Relaxed structures from a DFT study of Zr on Ga's site in Ga2O3 (C2/m)

They can include metastable forms and reference structures, such as a clean host or a free molecule. Learned potentials proposed many of the starting structures, and made any amorphous part.

A periodic cell (Ga67O102Zr, charge +1), relaxed in HSE06:
170
Lattice="-3.3664 -4.563 -11.2802 -1.3865 -12.168 5.6401 -10.8923 6.084 -5.6401" pbc="T T T"
Ga -13.561 1.52 -15.255
O -13.091 -4.569 -13.486
O -13.109 -1.518 -13.484
O -13.086 1.532 -13.484
Ga -10.201 -3.052 -12.94
Ga -10.2 -0.015 -12.941
O -9.21 -4.572 -12.653
O -9.212 -1.532 -12.649
Ga -13.442 -6.085 -12.328
Ga -13.424 -3.046 -12.331
Ga -13.42 0.009 -12.327
O -11.542 -6.093 -11.642
O -5.409 -4.567 -11.643
O -11.548 -3.041 -11.647
O -11.543 0.001 -11.644
O -13.606 -7.607 -10.918
O -7.454 -6.086 -10.939
O -13.6 -4.567 -10.921
O -7.462 -3.048 -10.918
O -13.598 -1.519 -10.92
Ga -11.724 -10.663 -10.246
Ga -11.718 -7.605 -10.246
Ga -5.565 -6.086 -10.234
Ga -11.722 -4.549 -10.247
Ga -5.57 -3.05 -10.233
Ga -11.714 -1.515 -10.232
Ga -11.718 1.523 -10.225
O -3.657 -6.086 -9.904
O -9.811 -4.535 -9.929
O -9.801 -1.509 -9.912
O -9.801 1.524 -9.915
O -9.789 -7.606 -9.849
Ga -8.824 -9.166 -9.709
Ga -8.824 -6.047 -9.71
Ga -8.809 -3.023 -9.627
Ga -8.815 0.007 -9.616
O -12.052 -12.175 -9.074
O -12.059 -9.136 -9.098
O -5.923 -7.605 -9.06
O -12.061 -6.076 -9.097
O -5.913 -4.569 -9.076
O -12.054 -3.037 -9.076
O -5.915 -1.529 -9.075
O -12.053 0.004 -9.073
O -12.041 3.048 -9.069
O -8.356 -12.206 -7.85
O -8.352 -9.224 -7.913
O -8.354 -5.986 -7.914
O -8.357 -3.005 -7.85
O -8.347 0.018 -7.846
Ga -5.453 -13.689 -7.299
Ga -5.452 -10.652 -7.302
Ga -11.678 -9.168 -7.32
Ga -5.362 -7.604 -7.31
Ga -11.68 -6.044 -7.319
Ga -5.456 -4.56 -7.303
Ga -11.596 -3.03 -7.3
Ga -5.462 -1.522 -7.3
Ga -11.593 0.007 -7.299
Ga -11.589 3.046 -7.293
O -4.465 -12.169 -7.009
O -10.608 -10.642 -7.019
O -4.442 -9.145 -7.009
O -10.717 -7.605 -7.043
O -4.44 -6.062 -7.01
O -10.613 -4.568 -7.02
O -4.472 -3.041 -7.008
O -10.604 -1.514 -7.01
O -10.601 1.525 -7.009
O -10.599 4.566 -7.014
Zr -8.7 -7.605 -6.764
Ga -8.685 -13.724 -6.687
Ga -8.697 -10.736 -6.673
Ga -8.704 -4.475 -6.673
Ga -2.565 -3.04 -6.679
Ga -8.693 -1.487 -6.686
Ga -8.69 1.53 -6.678
O -6.798 -13.692 -6.001
O -6.808 -10.641 -6.009
O -12.955 -9.131 -5.99
O -6.725 -7.604 -6.009
O -12.959 -6.075 -5.99
O -6.812 -4.571 -6.011
O -6.804 -1.521 -6.002
O -6.8 1.521 -5.999
O -8.852 -12.177 -5.273
O -2.708 -4.56 -5.277
O -8.858 -3.032 -5.274
O -2.716 -1.521 -5.274
O -8.853 0.005 -5.276
O -8.848 3.043 -5.275
O -8.85 -9.154 -5.249
O -8.853 -6.054 -5.249
Ga -6.952 -12.186 -4.586
Ga -6.927 -9.156 -4.558
Ga -13.105 -7.601 -4.584
Ga -6.93 -6.06 -4.562
Ga -6.957 -3.029 -4.593
Ga -6.963 0.003 -4.59
Ga -6.961 3.036 -4.59
O -5.045 -15.213 -4.265
O -5.041 -12.173 -4.269
O -5.028 -9.137 -4.267
O -11.171 -7.599 -4.294
O -5.032 -6.084 -4.269
O -11.191 -4.553 -4.274
O -5.048 -3.047 -4.27
O -11.188 -1.515 -4.269
O -5.051 -0.005 -4.27
O -11.184 1.525 -4.263
Ga -4.055 -13.695 -3.976
Ga -4.042 -10.659 -3.976
Ga -10.213 -9.13 -3.954
Ga -4.044 -7.61 -3.983
Ga -10.215 -6.067 -3.953
Ga -4.048 -4.561 -3.985
Ga -10.206 -3.033 -3.973
Ga -4.063 -1.524 -3.986
Ga -10.197 0.003 -3.977
Ga -10.188 3.043 -3.981
O -7.289 -10.663 -3.428
O -7.283 -7.606 -3.449
O -7.29 -4.549 -3.432
O -7.301 -1.521 -3.437
O -7.302 1.518 -3.431
O -3.591 -13.69 -2.2
O -3.588 -10.656 -2.2
O -9.732 -9.119 -2.197
O -3.594 -7.611 -2.208
O -9.731 -6.079 -2.195
O -3.588 -4.565 -2.213
O -9.736 -3.042 -2.203
O -3.588 -1.529 -2.217
O -3.59 1.505 -2.212
Ga -6.838 -7.604 -1.66
Ga -6.836 -4.558 -1.658
Ga -6.84 -1.524 -1.667
Ga -6.84 -10.649 -1.648
O -5.856 -12.173 -1.368
O -5.85 -9.126 -1.38
O -5.847 -6.081 -1.381
O -11.989 -4.561 -1.371
O -5.847 -3.041 -1.347
Ga -3.926 -6.091 -1.062
Ga -3.922 -3.046 -1.068
Ga -3.925 -0.01 -1.062
Ga -3.953 -12.17 -1.037
Ga -3.935 -9.13 -1.048
Ga -10.077 -7.601 -1.038
Ga -10.078 -4.557 -1.04
O -2.046 -9.125 -0.363
O -8.185 -7.606 -0.368
O -2.044 -6.082 -0.364
O -8.177 -4.558 -0.361
O -2.041 -3.042 -0.356
O -4.089 -4.564 0.341
O -4.105 -10.644 0.364
O -4.098 -7.604 0.36
O -10.241 -6.087 0.362
Ga -2.209 -7.602 1.045
Ga -2.201 -4.564 1.046
Ga -2.218 -10.639 1.054
O -6.444 -6.114 1.349
O -6.436 -9.138 1.367
Ga -5.448 -10.656 1.657
Ga -5.442 -7.626 1.652
O -2.536 -12.166 2.208
O -2.549 -9.12 2.207
O -2.546 -6.08 2.204
Ga -2.084 -12.166 3.985

A periodic cell (Ga67O102Zr, charge +1), relaxed in DD-r2SCAN (26.5% exact exchange):
170
Lattice="-3.3153 -4.5262 -11.2031 -1.3831 -12.0698 5.6015 -10.7797 6.0349 -5.6015" pbc="T T T"
Ga -13.402 1.509 -15.15
O -12.935 -4.532 -13.394
O -12.954 -1.505 -13.392
O -12.929 1.522 -13.391
Ga -10.087 -3.027 -12.851
Ga -10.087 -0.015 -12.852
O -9.1 -4.535 -12.568
O -9.101 -1.52 -12.564
Ga -13.291 -6.035 -12.242
Ga -13.273 -3.021 -12.246
Ga -13.27 0.01 -12.242
O -11.409 -6.044 -11.557
O -5.335 -4.529 -11.558
O -11.416 -3.015 -11.563
O -11.412 0.002 -11.56
O -7.366 -6.036 -10.867
O -13.455 -4.529 -10.85
O -13.461 -7.545 -10.846
O -7.376 -3.024 -10.846
O -13.454 -1.506 -10.849
Ga -11.598 -10.578 -10.176
Ga -11.591 -7.543 -10.175
Ga -5.497 -6.036 -10.163
Ga -11.596 -4.511 -10.177
Ga -5.501 -3.024 -10.163
Ga -11.588 -1.502 -10.162
Ga -11.592 1.511 -10.154
O -9.705 -4.495 -9.859
O -9.68 -7.544 -9.772
O -3.607 -6.036 -9.831
O -9.694 -1.496 -9.841
O -9.694 1.511 -9.844
Ga -8.721 -9.095 -9.643
Ga -8.721 -5.994 -9.645
Ga -8.704 -2.997 -9.56
Ga -8.71 0.007 -9.549
O -11.932 -12.076 -9.011
O -11.939 -9.062 -9.037
O -5.861 -7.543 -8.994
O -11.942 -6.025 -9.036
O -5.848 -4.531 -9.013
O -11.934 -3.011 -9.013
O -5.852 -1.516 -9.012
O -11.932 0.005 -9.01
O -11.919 3.024 -9.005
O -8.248 -9.162 -7.864
O -8.249 -5.924 -7.864
O -8.257 -12.109 -7.796
O -8.258 -2.978 -7.796
O -8.247 0.019 -7.792
Ga -5.392 -10.567 -7.252
Ga -11.567 -9.097 -7.271
Ga -5.299 -7.542 -7.258
Ga -11.569 -5.991 -7.271
Ga -5.397 -4.521 -7.252
Ga -11.48 -3.004 -7.25
Ga -5.393 -13.579 -7.248
Ga -5.404 -1.508 -7.25
Ga -11.476 0.008 -7.248
Ga -11.472 3.022 -7.241
O -4.408 -12.071 -6.963
O -10.496 -10.555 -6.974
O -4.385 -9.073 -6.963
O -10.615 -7.543 -6.998
O -4.383 -6.01 -6.963
O -10.501 -4.531 -6.975
O -4.416 -3.014 -6.962
O -10.491 -1.5 -6.964
O -10.487 1.514 -6.963
O -10.484 4.529 -6.968
Zr -8.608 -7.543 -6.727
Ga -8.59 -13.613 -6.639
Ga -8.603 -10.651 -6.626
Ga -8.61 -4.436 -6.627
Ga -2.529 -3.014 -6.631
Ga -8.599 -1.473 -6.638
Ga -8.594 1.519 -6.632
O -6.72 -13.582 -5.956
O -6.73 -10.558 -5.963
O -6.644 -7.543 -5.961
O -6.734 -4.53 -5.965
O -6.727 -1.507 -5.957
O -6.723 1.509 -5.953
O -12.822 -9.057 -5.942
O -12.826 -6.024 -5.942
O -8.762 -12.08 -5.24
O -8.759 -9.086 -5.217
O -8.762 -5.999 -5.218
O -2.677 -4.523 -5.243
O -8.768 -3.005 -5.241
O -2.684 -1.508 -5.24
O -8.764 0.006 -5.242
O -8.759 3.019 -5.243
Ga -6.879 -12.087 -4.555
Ga -12.974 -7.539 -4.552
Ga -6.886 -3.003 -4.563
Ga -6.891 0.004 -4.559
Ga -6.889 3.012 -4.559
Ga -6.855 -9.082 -4.528
Ga -6.859 -6.01 -4.531
O -11.059 -7.537 -4.261
O -4.991 -15.089 -4.232
O -4.988 -12.074 -4.235
O -4.975 -9.063 -4.233
O -4.979 -6.035 -4.235
O -11.08 -4.515 -4.241
O -4.996 -3.021 -4.236
O -11.077 -1.501 -4.236
O -4.999 -0.005 -4.237
O -11.074 1.515 -4.229
Ga -3.994 -7.548 -3.955
Ga -3.999 -4.524 -3.956
Ga -4.014 -1.511 -3.957
Ga -10.08 3.019 -3.953
Ga -4.004 -13.583 -3.946
Ga -3.991 -10.573 -3.947
Ga -10.105 -9.057 -3.927
Ga -10.107 -6.016 -3.926
Ga -10.097 -3.007 -3.944
Ga -10.089 0.004 -3.948
O -7.222 -10.577 -3.403
O -7.218 -7.544 -3.425
O -7.224 -4.511 -3.408
O -7.234 -1.508 -3.412
O -7.235 1.507 -3.407
O -3.543 -13.578 -2.184
O -3.541 -10.57 -2.184
O -9.628 -9.045 -2.182
O -3.548 -7.549 -2.192
O -9.626 -6.029 -2.181
O -3.542 -4.528 -2.197
O -9.631 -3.017 -2.188
O -3.543 -1.516 -2.201
O -3.544 1.493 -2.196
Ga -6.777 -1.511 -1.656
Ga -6.778 -10.562 -1.636
Ga -6.776 -7.541 -1.649
Ga -6.774 -4.521 -1.647
O -5.797 -12.073 -1.361
O -5.791 -9.051 -1.372
O -5.788 -6.031 -1.374
O -11.87 -4.524 -1.364
O -5.788 -3.016 -1.338
Ga -3.886 -6.041 -1.054
Ga -3.881 -3.021 -1.059
Ga -3.884 -0.01 -1.053
Ga -3.913 -12.071 -1.027
Ga -3.895 -9.055 -1.039
Ga -9.978 -7.539 -1.031
Ga -9.979 -4.52 -1.031
O -2.024 -9.05 -0.356
O -8.105 -7.545 -0.362
O -2.022 -6.032 -0.357
O -8.095 -4.52 -0.353
O -2.019 -3.017 -0.348
O -4.053 -4.527 0.335
O -4.071 -10.557 0.359
O -4.063 -7.542 0.354
O -10.147 -6.037 0.356
Ga -2.201 -10.552 1.048
Ga -2.191 -7.54 1.038
Ga -2.184 -4.527 1.04
O -6.39 -6.067 1.341
O -6.381 -9.064 1.361
Ga -5.396 -10.569 1.648
Ga -5.388 -7.565 1.642
O -2.524 -12.067 2.195
O -2.537 -9.046 2.194
O -2.533 -6.031 2.191
Ga -2.075 -12.067 3.959

A periodic cell (Ga67O102Zr, charge +1), relaxed in r2SCAN:
170
Lattice="-3.3555 -4.5596 -11.2827 -1.3864 -12.1589 5.6413 -10.8701 6.0794 -5.6413" pbc="T T T"
Ga -13.525 1.52 -15.255
O -13.043 -4.565 -13.488
O -13.062 -1.516 -13.486
O -13.037 1.533 -13.486
Ga -10.182 -3.049 -12.945
Ga -10.181 -0.014 -12.946
O -9.186 -4.568 -12.659
O -9.188 -1.531 -12.655
Ga -13.41 -6.08 -12.33
Ga -13.392 -3.043 -12.334
Ga -13.389 0.01 -12.33
O -11.511 -6.088 -11.636
O -5.39 -4.563 -11.638
O -11.519 -3.037 -11.643
O -11.515 0.002 -11.639
O -13.579 -7.601 -10.925
O -7.437 -6.081 -10.948
O -13.574 -4.563 -10.929
O -7.447 -3.047 -10.925
O -13.573 -1.517 -10.929
Ga -11.7 -10.655 -10.248
Ga -11.693 -7.599 -10.246
Ga -5.552 -6.081 -10.234
Ga -11.699 -4.544 -10.247
Ga -5.556 -3.046 -10.234
Ga -11.691 -1.513 -10.233
Ga -11.695 1.523 -10.224
O -3.647 -6.081 -9.9
O -9.793 -4.528 -9.926
O -9.782 -1.507 -9.908
O -9.781 1.524 -9.913
O -9.768 -7.6 -9.833
Ga -8.801 -9.163 -9.714
Ga -8.801 -6.037 -9.715
Ga -8.784 -3.018 -9.624
Ga -8.79 0.007 -9.613
O -12.045 -12.165 -9.075
O -12.05 -9.128 -9.1
O -5.927 -7.599 -9.058
O -12.053 -6.07 -9.099
O -5.913 -4.564 -9.078
O -12.047 -3.033 -9.077
O -5.918 -1.527 -9.076
O -12.045 0.005 -9.074
O -12.033 3.046 -9.069
O -8.315 -9.231 -7.922
O -8.316 -5.966 -7.922
O -8.321 -12.197 -7.85
O -8.322 -3.001 -7.849
O -8.311 0.019 -7.846
Ga -5.444 -13.679 -7.302
Ga -5.444 -10.645 -7.306
Ga -11.664 -9.163 -7.323
Ga -5.352 -7.597 -7.311
Ga -11.666 -6.036 -7.322
Ga -5.448 -4.554 -7.306
Ga -11.578 -3.026 -7.304
Ga -5.454 -1.519 -7.303
Ga -11.573 0.008 -7.302
Ga -11.569 3.044 -7.295
O -4.451 -12.16 -7.014
O -10.586 -10.633 -7.026
O -4.429 -9.139 -7.014
O -10.703 -7.599 -7.045
O -4.427 -6.055 -7.015
O -10.591 -4.564 -7.026
O -4.459 -3.036 -7.013
O -10.581 -1.512 -7.016
O -10.577 1.525 -7.015
O -10.574 4.563 -7.02
Zr -8.682 -7.599 -6.79
Ga -8.666 -13.713 -6.687
Ga -8.679 -10.728 -6.672
Ga -8.686 -4.47 -6.673
Ga -2.557 -3.036 -6.679
Ga -8.674 -1.485 -6.686
Ga -8.669 1.53 -6.681
O -6.779 -13.682 -5.995
O -6.79 -10.635 -6.004
O -12.928 -9.123 -5.981
O -6.706 -7.599 -6.002
O -12.931 -6.069 -5.981
O -6.794 -4.564 -6.005
O -6.786 -1.518 -5.996
O -6.781 1.521 -5.993
O -8.838 -12.171 -5.278
O -8.834 -9.15 -5.259
O -8.837 -6.046 -5.259
O -2.705 -4.556 -5.283
O -8.843 -3.027 -5.279
O -2.712 -1.519 -5.28
O -8.838 0.006 -5.282
O -8.833 3.042 -5.283
Ga -6.938 -12.175 -4.585
Ga -6.917 -9.147 -4.561
Ga -13.08 -7.595 -4.581
Ga -6.92 -6.056 -4.565
Ga -6.945 -3.026 -4.593
Ga -6.95 0.004 -4.59
Ga -6.948 3.034 -4.591
O -5.035 -15.201 -4.26
O -5.032 -12.163 -4.263
O -5.02 -9.129 -4.262
O -11.151 -7.593 -4.289
O -5.025 -6.08 -4.264
O -11.17 -4.549 -4.27
O -5.04 -3.044 -4.263
O -11.168 -1.513 -4.263
O -5.043 -0.005 -4.265
O -11.164 1.525 -4.257
Ga -4.04 -13.683 -3.972
Ga -4.029 -10.65 -3.973
Ga -10.186 -9.122 -3.955
Ga -4.032 -7.604 -3.981
Ga -10.188 -6.062 -3.954
Ga -4.036 -4.558 -3.983
Ga -10.181 -3.03 -3.969
Ga -4.05 -1.522 -3.983
Ga -10.172 0.004 -3.973
Ga -10.162 3.041 -3.978
O -7.292 -10.654 -3.429
O -7.288 -7.6 -3.449
O -7.293 -4.546 -3.433
O -7.303 -1.519 -3.436
O -7.305 1.518 -3.431
O -3.564 -13.678 -2.198
O -3.563 -10.648 -2.2
O -9.695 -9.112 -2.199
O -3.569 -7.605 -2.208
O -9.693 -6.073 -2.197
O -3.563 -4.561 -2.214
O -9.699 -3.039 -2.202
O -3.564 -1.527 -2.216
O -3.565 1.505 -2.211
Ga -6.832 -10.64 -1.651
Ga -6.83 -7.597 -1.664
Ga -6.828 -4.554 -1.662
Ga -6.831 -1.523 -1.669
O -5.843 -12.162 -1.373
O -5.837 -9.118 -1.384
O -5.834 -6.076 -1.385
O -11.963 -4.557 -1.376
O -5.835 -3.038 -1.346
Ga -3.917 -6.086 -1.063
Ga -3.912 -3.043 -1.069
Ga -3.915 -0.009 -1.062
Ga -3.945 -12.16 -1.036
Ga -3.926 -9.122 -1.048
Ga -10.055 -7.595 -1.041
Ga -10.057 -4.554 -1.04
O -2.04 -9.117 -0.356
O -8.167 -7.601 -0.362
O -2.037 -6.076 -0.357
O -8.157 -4.554 -0.353
O -2.034 -3.039 -0.348
O -4.084 -4.56 0.334
O -4.102 -10.635 0.36
O -4.094 -7.597 0.355
O -10.225 -6.081 0.356
Ga -2.206 -7.596 1.047
Ga -2.198 -4.56 1.049
Ga -2.216 -10.63 1.057
O -6.428 -9.131 1.373
O -6.437 -6.112 1.354
Ga -5.435 -10.647 1.662
Ga -5.427 -7.621 1.657
O -2.551 -12.156 2.211
O -2.562 -9.112 2.209
O -2.558 -6.075 2.205
Ga -2.085 -12.156 3.984
